Relaxed structures from a DFT study of B on C's site at the threading edge (a-type) dislocation in SiC (P63mc)

They can include metastable forms and reference structures, such as a clean host or a free molecule. Learned potentials proposed many of the starting structures, and made any amorphous part.

The defect in the perfect supercell (BC239Si240, charge +1), relaxed in r2SCAN with forces of up to 0.25 eV/Å left:
480
Lattice="15.3883 -15.992 0 15.3883 15.992 0 0 0 10.0766" pbc="T T T"
Si 13.828 -13.326 0.002
Si 12.301 -10.661 0.002
Si 15.383 -10.652 0.008
Si 18.468 -10.653 0.008
Si 7.693 -7.994 -0.001
Si 10.769 -7.996 0
Si 13.848 -7.995 0.002
Si 16.927 -7.995 0.002
Si 20.005 -7.996 0.002
Si 12.313 -5.331 0
Si 15.389 -5.331 0
Si 18.465 -5.331 0
Si 21.541 -5.332 0
Si 24.618 -5.331 -0.001
Si 13.853 -2.666 -0.001
Si 16.927 -2.666 -0.001
Si 20.001 -2.666 -0.001
Si 23.075 -2.666 -0.001
Si 3.151 0.017 0.028
Si 18.463 0.001 -0.001
Si 21.535 0 -0.001
Si 24.602 0 -0.001
Si 27.661 0.002 -0.001
Si 30.701 0.021 0.029
Si 4.636 2.663 0.002
Si 7.708 2.666 -0.001
Si 23.073 2.667 -0.001
Si 26.145 2.666 0
Si 6.164 5.33 0.002
Si 9.239 5.332 -0.001
Si 24.615 5.332 0
Si 7.696 7.996 0
Si 12.306 10.664 -0.001
Si 13.832 13.333 0
Si 16.922 -13.278 0.058
C 13.841 -13.327 1.888
C 16.926 -13.319 1.918
C 12.306 -10.662 1.889
C 15.385 -10.665 1.891
C 18.468 -10.665 1.891
C 7.693 -7.995 1.887
C 10.77 -7.997 1.888
C 13.848 -8 1.889
C 16.927 -8.002 1.89
C 20.006 -8 1.889
C 6.157 -5.33 1.886
C 9.235 -5.331 1.887
C 12.312 -5.334 1.888
C 15.389 -5.335 1.888
C 18.465 -5.335 1.889
C 21.542 -5.334 1.888
C 24.62 -5.331 1.887
C 4.623 -2.664 1.883
C 7.701 -2.666 1.886
C 10.777 -2.667 1.887
C 13.852 -2.668 1.888
C 16.927 -2.669 1.888
C 20.002 -2.668 1.888
C 23.078 -2.667 1.887
C 26.154 -2.665 1.886
C 3.102 -0.003 1.91
C 6.171 0 1.886
C 9.243 -0.001 1.887
C 12.317 -0.001 1.887
C 15.39 -0.001 1.887
C 18.464 -0.001 1.888
C 21.538 -0.001 1.888
C 24.611 0 1.887
C 27.684 0.001 1.886
C 30.753 -0.002 1.91
C 4.624 2.665 1.887
C 7.702 2.665 1.887
C 10.778 2.666 1.887
C 13.852 2.666 1.887
C 16.927 2.666 1.887
C 20.002 2.666 1.887
C 23.076 2.666 1.887
C 26.152 2.666 1.888
C 6.16 5.33 1.889
C 9.237 5.331 1.887
C 12.314 5.332 1.887
C 15.389 5.333 1.887
C 18.465 5.333 1.887
C 21.54 5.332 1.887
C 24.617 5.331 1.888
C 7.696 7.995 1.888
C 10.773 7.997 1.887
C 13.851 7.999 1.886
C 16.927 8 1.886
C 20.004 7.999 1.886
C 12.309 10.663 1.886
C 15.388 10.667 1.885
C 18.466 10.667 1.885
C 13.844 13.329 1.883
C 16.928 13.335 1.881
Si 15.374 -14.214 2.528
Si 13.84 -11.55 2.523
Si 16.926 -11.535 2.536
Si 9.23 -8.884 2.519
Si 12.306 -8.885 2.521
Si 15.385 -8.882 2.524
Si 18.468 -8.883 2.524
Si 21.548 -8.885 2.521
Si 7.695 -6.219 2.518
Si 10.772 -6.22 2.519
Si 13.849 -6.22 2.521
Si 16.927 -6.22 2.521
Si 20.005 -6.22 2.521
Si 23.082 -6.22 2.52
Si 6.162 -3.555 2.517
Si 9.239 -3.555 2.518
Si 12.314 -3.555 2.519
Si 15.389 -3.555 2.52
Si 18.465 -3.555 2.52
Si 21.54 -3.555 2.52
Si 24.616 -3.555 2.519
Si 1.539 -0.883 2.51
Si 4.639 -0.892 2.524
Si 7.708 -0.889 2.519
Si 10.78 -0.89 2.519
Si 13.854 -0.89 2.519
Si 16.927 -0.89 2.519
Si 20.001 -0.89 2.519
Si 23.074 -0.889 2.52
Si 26.146 -0.889 2.52
Si 29.215 -0.892 2.525
Si 3.091 1.777 2.527
Si 6.167 1.776 2.52
Si 9.242 1.776 2.519
Si 12.316 1.777 2.518
Si 15.39 1.777 2.518
Si 18.464 1.777 2.519
Si 21.538 1.777 2.519
Si 24.612 1.777 2.519
Si 27.686 1.776 2.521
Si 4.625 4.441 2.522
Si 7.701 4.442 2.52
Si 10.777 4.443 2.518
Si 13.852 4.443 2.518
Si 16.927 4.443 2.518
Si 20.002 4.443 2.518
Si 23.077 4.443 2.519
Si 26.152 4.442 2.52
Si 9.236 7.107 2.519
Si 12.313 7.109 2.518
Si 15.389 7.11 2.517
Si 18.465 7.11 2.518
Si 21.541 7.109 2.518
Si 10.771 9.773 2.518
Si 13.85 9.775 2.517
Si 16.927 9.777 2.516
Si 20.005 9.776 2.517
Si 12.304 12.438 2.518
Si 15.387 12.444 2.514
Si 18.468 12.443 2.514
C 15.382 -14.213 4.413
C 13.846 -11.551 4.416
C 16.927 -11.541 4.418
C 9.231 -8.885 4.413
C 12.309 -8.886 4.415
C 15.387 -8.887 4.416
C 18.467 -8.887 4.416
C 21.546 -8.886 4.414
C 7.695 -6.22 4.412
C 10.773 -6.221 4.413
C 13.85 -6.223 4.414
C 16.927 -6.224 4.415
C 20.005 -6.223 4.415
C 23.082 -6.221 4.413
C 6.161 -3.555 4.411
C 9.238 -3.556 4.412
C 12.314 -3.557 4.413
C 15.39 -3.558 4.414
C 18.465 -3.558 4.414
C 21.541 -3.557 4.413
C 24.617 -3.555 4.413
C 1.539 -0.885 4.402
C 4.635 -0.894 4.407
C 7.704 -0.89 4.412
C 10.778 -0.891 4.413
C 13.853 -0.891 4.413
C 16.927 -0.892 4.413
C 20.002 -0.892 4.413
C 23.076 -0.891 4.413
C 26.15 -0.89 4.412
C 29.219 -0.894 4.407
C 3.083 1.779 4.412
C 6.161 1.776 4.414
C 9.239 1.776 4.413
C 12.315 1.776 4.413
C 15.39 1.775 4.413
C 18.465 1.775 4.413
C 21.54 1.776 4.413
C 24.615 1.776 4.413
C 27.693 1.776 4.414
C 4.62 4.441 4.415
C 7.698 4.441 4.413
C 10.775 4.442 4.413
C 13.851 4.442 4.412
C 16.927 4.443 4.412
C 20.003 4.442 4.413
C 23.079 4.442 4.413
C 26.156 4.441 4.414
C 9.235 7.107 4.413
C 12.312 7.109 4.412
C 15.389 7.11 4.412
C 18.465 7.11 4.412
C 21.542 7.109 4.412
C 10.771 9.773 4.412
C 13.849 9.775 4.411
C 16.927 9.777 4.41
C 20.005 9.775 4.411
C 12.305 12.437 4.411
C 15.387 12.443 4.409
C 18.468 12.443 4.409
Si 13.844 -13.329 5.04
Si 16.927 -13.328 5.024
Si 12.305 -10.663 5.039
Si 15.384 -10.664 5.042
Si 18.47 -10.664 5.042
Si 7.692 -7.996 5.037
Si 10.769 -7.997 5.038
Si 13.846 -7.998 5.039
Si 16.927 -8 5.04
Si 20.008 -7.999 5.039
Si 6.157 -5.331 5.035
Si 9.234 -5.332 5.037
Si 12.31 -5.333 5.038
Si 15.388 -5.334 5.039
Si 18.466 -5.334 5.039
Si 21.544 -5.333 5.038
Si 24.621 -5.332 5.037
Si 4.623 -2.667 5.034
Si 7.7 -2.667 5.036
Si 10.776 -2.667 5.037
Si 13.851 -2.668 5.038
Si 16.927 -2.668 5.038
Si 20.003 -2.668 5.038
Si 23.078 -2.667 5.037
Si 26.155 -2.667 5.036
Si 3.091 -0.008 5.015
Si 6.167 -0.003 5.036
Si 9.242 -0.001 5.037
Si 12.316 -0.001 5.037
Si 15.39 -0.001 5.037
Si 18.464 -0.001 5.037
Si 21.538 -0.001 5.037
Si 24.613 -0.001 5.037
Si 27.688 -0.003 5.037
Si 30.764 -0.007 5.015
Si 4.622 2.662 5.039
Si 7.701 2.664 5.037
Si 10.777 2.665 5.037
Si 13.852 2.665 5.037
Si 16.927 2.665 5.037
Si 20.002 2.665 5.037
Si 23.077 2.665 5.037
Si 26.153 2.664 5.038
Si 6.161 5.329 5.038
Si 9.238 5.33 5.037
Si 12.314 5.331 5.036
Si 15.39 5.332 5.036
Si 18.465 5.332 5.036
Si 21.54 5.331 5.037
Si 24.616 5.33 5.038
Si 7.697 7.995 5.038
Si 10.774 7.996 5.036
Si 13.851 7.998 5.035
Si 16.927 7.999 5.035
Si 20.003 7.998 5.035
Si 12.31 10.661 5.035
Si 15.388 10.665 5.033
Si 18.466 10.665 5.033
Si 13.844 13.325 5.034
Si 16.928 13.331 5.03
C 13.844 -13.33 6.929
C 16.927 -13.316 6.902
C 12.306 -10.664 6.927
C 15.386 -10.667 6.931
C 18.468 -10.667 6.931
C 7.693 -7.996 6.925
C 10.771 -7.998 6.926
C 13.849 -8.001 6.928
C 16.927 -8.003 6.928
C 20.005 -8.001 6.928
C 6.158 -5.33 6.924
C 9.235 -5.332 6.925
C 12.312 -5.334 6.926
C 15.389 -5.336 6.927
C 18.465 -5.336 6.927
C 21.542 -5.334 6.926
C 24.619 -5.332 6.925
C 4.624 -2.667 6.922
C 7.701 -2.667 6.924
C 10.777 -2.668 6.925
C 13.852 -2.669 6.926
C 16.927 -2.669 6.926
C 20.002 -2.669 6.926
C 23.078 -2.668 6.926
C 26.154 -2.666 6.924
C 3.101 -0.01 6.884
C 6.168 -0.002 6.923
C 9.242 -0.001 6.924
C 12.316 -0.001 6.925
C 15.39 -0.002 6.926
C 18.464 -0.002 6.926
C 21.538 -0.002 6.926
C 24.612 -0.001 6.925
C 27.686 -0.001 6.924
C 30.753 -0.009 6.885
C 4.621 2.662 6.928
C 7.7 2.664 6.926
C 10.777 2.665 6.925
C 13.852 2.666 6.925
C 16.927 2.666 6.925
C 20.002 2.666 6.926
C 23.077 2.665 6.926
C 26.153 2.665 6.926
C 6.159 5.328 6.927
C 9.237 5.331 6.926
C 12.313 5.332 6.925
C 15.389 5.333 6.925
C 18.465 5.333 6.925
C 21.541 5.332 6.925
C 24.617 5.331 6.926
C 7.695 7.994 6.926
C 10.773 7.997 6.925
C 13.851 7.999 6.924
C 16.927 7.999 6.924
C 20.004 7.999 6.924
C 12.309 10.662 6.924
C 15.388 10.665 6.922
C 18.466 10.665 6.922
C 13.843 13.326 6.922
C 16.927 13.332 6.92
Si 3.083 -1.775 7.545
Si 1.54 0.857 7.496
Si 15.385 14.218 7.545
Si 15.388 -12.453 7.557
Si 18.465 -12.454 7.556
Si 12.303 -12.441 7.558
Si 10.766 -9.774 7.558
Si 13.844 -9.778 7.558
Si 16.927 -9.781 7.559
Si 20.01 -9.779 7.558
Si 9.231 -7.108 7.557
Si 12.308 -7.11 7.558
Si 15.387 -7.112 7.559
Si 18.467 -7.112 7.559
Si 21.546 -7.111 7.558
Si 4.618 -4.443 7.553
Si 7.697 -4.443 7.555
Si 10.773 -4.444 7.557
Si 13.85 -4.445 7.558
Si 16.927 -4.445 7.558
Si 20.004 -4.445 7.558
Si 23.081 -4.444 7.557
Si 26.158 -4.443 7.556
Si 6.163 -1.779 7.553
Si 9.24 -1.778 7.556
Si 12.315 -1.778 7.557
Si 15.39 -1.778 7.557
Si 18.465 -1.778 7.557
Si 21.54 -1.778 7.557
Si 24.615 -1.778 7.556
Si 27.691 -1.778 7.554
Si 4.626 0.878 7.551
Si 7.706 0.887 7.556
Si 10.78 0.888 7.556
Si 13.853 0.889 7.557
Si 16.927 0.889 7.557
Si 20.001 0.889 7.557
Si 23.074 0.888 7.557
Si 26.148 0.887 7.556
Si 29.229 0.879 7.551
Si 6.163 3.55 7.557
Si 9.24 3.554 7.556
Si 12.315 3.555 7.556
Si 15.39 3.555 7.556
Si 18.464 3.555 7.556
Si 21.539 3.555 7.557
Si 24.614 3.554 7.557
Si 7.699 6.218 7.557
Si 10.776 6.219 7.556
Si 13.852 6.221 7.556
Si 16.927 6.222 7.555
Si 20.002 6.221 7.556
Si 23.078 6.22 7.557
Si 9.235 8.883 7.557
Si 12.312 8.885 7.555
Si 15.389 8.888 7.554
Si 18.465 8.888 7.554
Si 21.542 8.885 7.555
Si 13.849 11.55 7.553
Si 16.928 11.554 7.552
C 4.619 -4.439 9.447
C 7.699 -4.442 9.45
C 3.09 -1.778 9.441
C 6.169 -1.776 9.448
C 27.686 -1.775 9.449
B 1.542 0.851 9.422
C 4.672 0.888 9.447
C 7.72 0.89 9.45
C 29.183 0.89 9.448
C 16.927 6.225 9.45
C 12.312 8.888 9.45
C 15.389 8.892 9.449
C 18.465 8.892 9.449
C 21.543 8.887 9.45
C 13.848 11.554 9.447
C 16.927 11.562 9.447
C 15.38 14.218 9.441
C 12.298 -12.436 9.452
C 15.379 -12.443 9.453
C 18.472 -12.446 9.452
C 10.767 -9.772 9.452
C 13.845 -9.777 9.453
C 16.926 -9.78 9.454
C 20.008 -9.779 9.453
C 9.233 -7.107 9.451
C 12.31 -7.111 9.452
C 15.388 -7.113 9.453
C 18.466 -7.113 9.453
C 21.543 -7.112 9.452
C 10.775 -4.444 9.451
C 13.851 -4.445 9.452
C 16.927 -4.446 9.452
C 20.003 -4.445 9.452
C 23.079 -4.444 9.451
C 26.156 -4.442 9.45
C 9.242 -1.777 9.45
C 12.316 -1.778 9.451
C 15.39 -1.778 9.452
C 18.464 -1.778 9.452
C 21.538 -1.778 9.452
C 24.612 -1.777 9.451
C 10.784 0.89 9.451
C 13.855 0.89 9.451
C 16.927 0.89 9.451
C 20 0.889 9.451
C 23.07 0.89 9.451
C 26.134 0.89 9.45
C 6.166 3.555 9.451
C 9.241 3.556 9.451
C 12.316 3.557 9.451
C 15.39 3.557 9.451
C 18.464 3.557 9.451
C 21.538 3.557 9.451
C 24.612 3.556 9.451
C 7.698 6.219 9.452
C 10.775 6.222 9.451
C 13.852 6.224 9.45
C 20.002 6.224 9.45
C 23.078 6.221 9.451
C 9.233 8.885 9.451
Si 6.161 -5.329 10.075
Si 9.236 -5.331 10.075
Si 4.635 -2.661 10.075
Si 7.706 -2.666 10.075
Si 10.779 -2.666 10.075
Si 26.148 -2.666 10.075
Si 6.193 0.001 10.075
Si 9.252 0 10.075
Si 12.319 0 10.075
Si 15.391 0.001 10.075
Si 10.78 2.667 10.075
Si 13.854 2.667 10.075
Si 16.927 2.667 10.075
Si 20 2.667 10.075
Si 12.315 5.333 10.075
Si 15.39 5.334 10.075
Si 18.464 5.334 10.075
Si 21.539 5.333 10.075
Si 10.773 7.998 10.075
Si 13.851 8.001 10.075
Si 16.927 8.002 10.074
Si 20.003 8 10.075
Si 15.389 10.67 10.074
Si 18.466 10.67 10.074
Si 16.928 13.347 10.073

The defect in the perfect supercell (BC239Si240, charge +2, net moment 1 μB), relaxed in r2SCAN:
480
Lattice="15.3883 -15.992 0 15.3883 15.992 0 0 0 10.0766" pbc="T T T"
Si 12.311 0.001 -0.001
Si 15.388 0.001 -0.001
Si 18.465 0.001 -0.001
Si 4.617 2.668 -0.001
Si 7.695 2.666 -0.001
Si 10.772 2.666 -0.001
Si 13.849 2.666 -0.001
Si 16.927 2.666 -0.001
Si 20.004 2.666 -0.001
Si 23.081 2.666 -0.001
Si 26.159 2.668 -0.001
Si 9.233 5.331 -0.001
Si 12.31 5.33 -0.001
Si 15.388 5.33 0
Si 18.466 5.33 -0.001
Si 21.543 5.331 -0.001
Si 24.62 5.333 -0.001
Si 13.849 7.994 -0.001
Si 16.927 7.994 -0.001
Si 15.388 10.659 0
B 15.39 -15.983 1.851
C 13.837 -13.31 1.883
C 16.94 -13.31 1.883
C 12.305 -10.655 1.885
C 15.388 -10.657 1.885
C 18.471 -10.655 1.885
C 7.693 -7.996 1.887
C 10.77 -7.994 1.887
C 13.849 -7.994 1.886
C 16.928 -7.994 1.886
C 20.006 -7.994 1.886
C 6.155 -5.332 1.887
C 9.232 -5.331 1.887
C 12.31 -5.33 1.887
C 15.388 -5.329 1.887
C 18.466 -5.33 1.887
C 21.544 -5.331 1.887
C 24.621 -5.332 1.887
C 4.617 -2.667 1.886
C 7.695 -2.666 1.887
C 10.772 -2.665 1.887
C 13.849 -2.665 1.887
C 16.927 -2.665 1.887
C 20.005 -2.665 1.887
C 23.082 -2.666 1.887
C 26.159 -2.667 1.886
C 3.09 0.005 1.883
C 6.16 0.002 1.886
C 9.234 0 1.887
C 12.31 0 1.887
C 15.388 0 1.887
C 18.466 0 1.887
C 21.543 0 1.887
C 24.617 0.002 1.885
C 27.687 0.004 1.883
C 4.619 2.667 1.888
C 7.695 2.666 1.887
C 10.772 2.665 1.887
C 13.849 2.664 1.887
C 16.927 2.664 1.887
C 20.004 2.665 1.887
C 23.081 2.666 1.887
C 26.157 2.667 1.888
C 6.157 5.332 1.887
C 9.233 5.33 1.887
C 12.31 5.329 1.887
C 15.388 5.329 1.887
C 18.466 5.329 1.887
C 21.543 5.33 1.887
C 24.62 5.332 1.887
C 7.695 7.996 1.887
C 10.772 7.993 1.887
C 13.849 7.992 1.887
C 16.927 7.992 1.887
C 20.005 7.993 1.887
C 12.309 10.653 1.885
C 15.388 10.655 1.888
C 18.467 10.653 1.886
C 13.846 13.307 1.883
C 16.931 13.307 1.884
Si 13.845 -11.527 2.522
Si 16.931 -11.527 2.522
Si 9.232 -8.882 2.519
Si 12.309 -8.875 2.52
Si 15.388 -8.874 2.519
Si 18.467 -8.875 2.52
Si 21.544 -8.882 2.519
Si 7.696 -6.219 2.519
Si 10.772 -6.216 2.519
Si 13.849 -6.214 2.519
Si 16.927 -6.214 2.519
Si 20.004 -6.216 2.519
Si 23.08 -6.219 2.519
Si 6.161 -3.557 2.52
Si 9.235 -3.553 2.519
Si 12.311 -3.551 2.519
Si 15.388 -3.551 2.519
Si 18.465 -3.551 2.519
Si 21.541 -3.553 2.519
Si 24.615 -3.557 2.519
Si 4.633 -0.894 2.522
Si 7.7 -0.89 2.52
Si 10.773 -0.888 2.519
Si 13.85 -0.887 2.519
Si 16.927 -0.887 2.519
Si 20.003 -0.888 2.519
Si 23.077 -0.89 2.52
Si 26.143 -0.894 2.522
Si 3.083 1.783 2.524
Si 6.159 1.779 2.52
Si 9.235 1.778 2.519
Si 12.311 1.777 2.519
Si 15.388 1.777 2.519
Si 18.465 1.777 2.519
Si 21.542 1.778 2.519
Si 24.617 1.779 2.52
Si 27.693 1.783 2.524
Si 4.62 4.447 2.52
Si 7.695 4.443 2.519
Si 10.772 4.442 2.519
Si 13.849 4.441 2.519
Si 16.927 4.441 2.52
Si 20.004 4.442 2.52
Si 23.081 4.443 2.519
Si 26.156 4.447 2.52
Si 9.232 7.107 2.519
Si 12.31 7.105 2.52
Si 15.388 7.104 2.52
Si 18.466 7.105 2.52
Si 21.544 7.107 2.52
Si 10.766 9.768 2.52
Si 13.848 9.767 2.52
Si 16.928 9.767 2.52
Si 20.01 9.768 2.52
Si 12.296 12.424 2.522
Si 15.388 12.427 2.525
Si 18.48 12.424 2.522
Si 15.388 -14.147 2.557
Si 1.591 -0.926 2.562
Si 29.184 -0.927 2.56
C 15.388 -14.193 4.433
C 13.848 -11.543 4.41
C 16.929 -11.543 4.41
C 9.232 -8.884 4.413
C 12.31 -8.882 4.412
C 15.388 -8.882 4.412
C 18.467 -8.881 4.412
C 21.544 -8.884 4.413
C 7.694 -6.22 4.413
C 10.771 -6.218 4.412
C 13.849 -6.218 4.412
C 16.927 -6.218 4.412
C 20.005 -6.218 4.412
C 23.082 -6.22 4.412
C 6.156 -3.555 4.412
C 9.233 -3.554 4.412
C 12.31 -3.554 4.412
C 15.388 -3.553 4.412
C 18.466 -3.553 4.412
C 21.543 -3.554 4.412
C 24.62 -3.555 4.412
C 1.557 -0.901 4.434
C 4.622 -0.891 4.411
C 7.696 -0.889 4.413
C 10.772 -0.889 4.413
C 13.849 -0.889 4.413
C 16.927 -0.889 4.413
C 20.004 -0.889 4.412
C 23.081 -0.889 4.412
C 26.155 -0.891 4.41
C 29.221 -0.9 4.433
C 3.078 1.778 4.415
C 6.156 1.777 4.413
C 9.233 1.776 4.413
C 12.31 1.776 4.413
C 15.388 1.776 4.413
C 18.466 1.776 4.413
C 21.543 1.776 4.413
C 24.62 1.777 4.413
C 27.698 1.778 4.415
C 4.617 4.443 4.413
C 7.695 4.442 4.413
C 10.772 4.441 4.413
C 13.849 4.441 4.413
C 16.927 4.441 4.413
C 20.005 4.441 4.413
C 23.082 4.442 4.413
C 26.159 4.443 4.413
C 9.233 7.106 4.413
C 12.31 7.105 4.413
C 15.388 7.105 4.413
C 18.466 7.105 4.413
C 21.544 7.106 4.413
C 10.77 9.77 4.413
C 13.849 9.769 4.413
C 16.927 9.769 4.413
C 20.006 9.77 4.413
C 12.307 12.433 4.411
C 15.389 12.435 4.415
C 18.47 12.432 4.411
Si 13.841 -13.316 5.045
Si 16.935 -13.316 5.045
Si 12.305 -10.657 5.039
Si 15.388 -10.657 5.039
Si 18.471 -10.657 5.039
Si 7.693 -7.997 5.038
Si 10.769 -7.995 5.038
Si 13.848 -7.994 5.038
Si 16.928 -7.994 5.038
Si 20.007 -7.995 5.038
Si 6.156 -5.334 5.039
Si 9.233 -5.331 5.038
Si 12.31 -5.33 5.038
Si 15.388 -5.33 5.038
Si 18.466 -5.33 5.038
Si 21.544 -5.331 5.038
Si 24.62 -5.334 5.038
Si 4.62 -2.669 5.039
Si 7.696 -2.667 5.038
Si 10.772 -2.666 5.038
Si 13.85 -2.666 5.038
Si 16.927 -2.666 5.037
Si 20.004 -2.666 5.038
Si 23.081 -2.667 5.038
Si 26.157 -2.669 5.039
Si 0 0 5.031
Si 3.09 0.001 5.045
Si 6.161 0.001 5.039
Si 9.235 0 5.038
Si 12.311 -0.001 5.038
Si 15.388 -0.001 5.038
Si 18.465 -0.001 5.038
Si 21.541 0 5.038
Si 24.616 0.001 5.039
Si 27.686 0.001 5.044
Si 4.621 2.667 5.039
Si 7.697 2.665 5.038
Si 10.773 2.664 5.038
Si 13.85 2.663 5.038
Si 16.927 2.663 5.038
Si 20.003 2.664 5.038
Si 23.079 2.665 5.038
Si 26.155 2.667 5.039
Si 6.158 5.331 5.038
Si 9.234 5.329 5.038
Si 12.311 5.327 5.038
Si 15.388 5.327 5.038
Si 18.465 5.327 5.038
Si 21.542 5.329 5.038
Si 24.618 5.331 5.038
Si 7.695 7.995 5.038
Si 10.772 7.991 5.038
Si 13.849 7.99 5.038
Si 16.927 7.99 5.038
Si 20.005 7.991 5.038
Si 12.31 10.653 5.039
Si 15.388 10.653 5.039
Si 18.467 10.653 5.039
Si 13.846 13.311 5.045
Si 16.931 13.311 5.046
C 13.846 -13.318 6.923
C 16.93 -13.318 6.923
C 12.309 -10.658 6.926
C 15.388 -10.658 6.925
C 18.467 -10.658 6.926
C 7.694 -7.996 6.926
C 10.771 -7.994 6.925
C 13.849 -7.994 6.925
C 16.927 -7.994 6.925
C 20.005 -7.994 6.925
C 6.155 -5.331 6.926
C 9.233 -5.33 6.925
C 12.31 -5.33 6.925
C 15.388 -5.329 6.925
C 18.466 -5.33 6.925
C 21.544 -5.33 6.925
C 24.621 -5.331 6.925
C 4.617 -2.667 6.926
C 7.694 -2.666 6.926
C 10.772 -2.665 6.925
C 13.849 -2.665 6.925
C 16.927 -2.665 6.925
C 20.005 -2.665 6.925
C 23.082 -2.666 6.925
C 26.159 -2.666 6.925
C 0 0 6.914
C 3.085 -0.001 6.923
C 6.157 0 6.926
C 9.233 0 6.926
C 12.31 0 6.925
C 15.388 0 6.925
C 18.466 0 6.925
C 21.543 0 6.925
C 24.619 0 6.926
C 27.691 -0.001 6.922
C 4.618 2.667 6.926
C 7.695 2.666 6.926
C 10.772 2.665 6.926
C 13.849 2.665 6.926
C 16.927 2.665 6.926
C 20.004 2.665 6.926
C 23.081 2.666 6.926
C 26.158 2.667 6.926
C 6.156 5.332 6.926
C 9.233 5.33 6.925
C 12.31 5.329 6.926
C 15.388 5.329 6.926
C 18.466 5.329 6.926
C 21.543 5.33 6.926
C 24.62 5.331 6.926
C 7.694 7.996 6.925
C 10.771 7.995 6.925
C 13.849 7.994 6.926
C 16.927 7.994 6.926
C 20.005 7.994 6.926
C 12.31 10.659 6.926
C 15.388 10.658 6.926
C 18.467 10.658 6.926
C 13.845 13.319 6.923
C 16.932 13.319 6.924
Si 1.548 0.894 7.538
Si 29.228 0.894 7.538
Si 15.388 14.203 7.539
Si 12.305 -12.434 7.558
Si 15.388 -12.434 7.555
Si 18.471 -12.434 7.558
Si 10.769 -9.771 7.557
Si 13.848 -9.77 7.557
Si 16.928 -9.77 7.556
Si 20.007 -9.771 7.557
Si 9.232 -7.107 7.557
Si 12.309 -7.106 7.557
Si 15.388 -7.106 7.557
Si 18.467 -7.106 7.557
Si 21.544 -7.107 7.557
Si 4.618 -4.446 7.557
Si 7.694 -4.443 7.557
Si 10.772 -4.442 7.557
Si 13.849 -4.442 7.557
Si 16.927 -4.442 7.557
Si 20.005 -4.442 7.557
Si 23.082 -4.443 7.557
Si 26.159 -4.446 7.557
Si 3.08 -1.78 7.555
Si 6.158 -1.778 7.557
Si 9.234 -1.778 7.557
Si 12.311 -1.777 7.557
Si 15.388 -1.777 7.557
Si 18.465 -1.777 7.557
Si 21.542 -1.777 7.557
Si 24.619 -1.778 7.557
Si 27.696 -1.78 7.554
Si 4.622 0.89 7.558
Si 7.697 0.888 7.557
Si 10.773 0.888 7.557
Si 13.85 0.887 7.557
Si 16.927 0.887 7.557
Si 20.003 0.888 7.557
Si 23.079 0.889 7.557
Si 26.154 0.89 7.558
Si 6.158 3.555 7.557
Si 9.234 3.553 7.557
Si 12.311 3.552 7.557
Si 15.388 3.551 7.558
Si 18.465 3.552 7.557
Si 21.542 3.553 7.557
Si 24.618 3.555 7.558
Si 7.695 6.219 7.557
Si 10.772 6.216 7.557
Si 13.849 6.215 7.557
Si 16.927 6.215 7.558
Si 20.004 6.216 7.557
Si 23.081 6.219 7.557
Si 9.233 8.882 7.557
Si 12.31 8.879 7.557
Si 15.388 8.879 7.558
Si 18.466 8.879 7.557
Si 21.543 8.882 7.557
Si 13.848 11.542 7.558
Si 16.928 11.542 7.559
C 15.388 -12.436 9.449
C 3.078 -1.777 9.45
C 27.699 -1.777 9.449
C 1.555 0.9 9.417
C 29.22 0.9 9.416
C 15.388 14.196 9.417
C 12.308 -12.434 9.451
C 18.468 -12.434 9.451
C 10.77 -9.771 9.451
C 13.849 -9.771 9.45
C 16.927 -9.771 9.45
C 20.006 -9.771 9.45
C 9.232 -7.107 9.451
C 12.31 -7.106 9.451
C 15.388 -7.106 9.451
C 18.466 -7.106 9.451
C 21.544 -7.107 9.451
C 4.616 -4.443 9.451
C 7.694 -4.442 9.451
C 10.771 -4.441 9.451
C 13.849 -4.441 9.451
C 16.927 -4.441 9.451
C 20.005 -4.441 9.451
C 23.082 -4.442 9.451
C 26.16 -4.443 9.451
C 6.155 -1.777 9.451
C 9.233 -1.777 9.451
C 12.31 -1.776 9.451
C 15.388 -1.776 9.451
C 18.466 -1.776 9.451
C 21.544 -1.777 9.451
C 24.621 -1.777 9.451
C 4.619 0.89 9.452
C 7.695 0.889 9.451
C 10.772 0.889 9.451
C 13.849 0.888 9.451
C 16.927 0.888 9.451
C 20.004 0.889 9.451
C 23.081 0.889 9.451
C 26.157 0.889 9.452
C 6.156 3.555 9.451
C 9.233 3.554 9.451
C 12.31 3.553 9.451
C 15.388 3.553 9.451
C 18.466 3.553 9.451
C 21.543 3.554 9.451
C 24.62 3.555 9.451
C 7.694 6.219 9.451
C 10.772 6.218 9.451
C 13.849 6.218 9.451
C 16.927 6.218 9.451
C 20.005 6.218 9.451
C 23.082 6.219 9.451
C 9.233 8.884 9.451
C 12.31 8.882 9.451
C 15.388 8.883 9.452
C 18.466 8.882 9.451
C 21.543 8.884 9.451
C 13.849 11.546 9.451
C 16.928 11.546 9.452
Si 15.386 -15.989 10.006
Si 13.85 -13.324 10.068
Si 16.926 -13.324 10.068
Si 12.309 -10.655 10.073
Si 15.388 -10.655 10.072
Si 18.467 -10.655 10.073
Si 7.694 -7.995 10.075
Si 10.771 -7.992 10.075
Si 13.849 -7.991 10.074
Si 16.927 -7.991 10.074
Si 20.005 -7.992 10.075
Si 6.157 -5.331 10.075
Si 9.234 -5.329 10.075
Si 12.311 -5.328 10.075
Si 15.388 -5.327 10.075
Si 18.466 -5.328 10.075
Si 21.543 -5.329 10.075
Si 24.619 -5.331 10.074
Si 4.619 -2.666 10.073
Si 7.696 -2.665 10.075
Si 10.773 -2.664 10.075
Si 13.85 -2.663 10.075
Si 16.927 -2.663 10.075
Si 20.004 -2.664 10.075
Si 23.08 -2.665 10.074
Si 26.158 -2.666 10.072
Si 3.075 0.001 10.067
Si 6.158 0 10.074
Si 9.234 0.001 10.075
Si 21.542 0.001 10.075
Si 24.618 0 10.074
Si 27.7 0.001 10.066
Si 6.156 5.333 10.075
Si 7.694 7.997 10.075
Si 10.771 7.995 10.075
Si 20.006 7.995 10.075
Si 12.308 10.658 10.074
Si 18.468 10.659 10.074
Si 13.85 13.328 10.067
Si 16.926 13.328 10.068
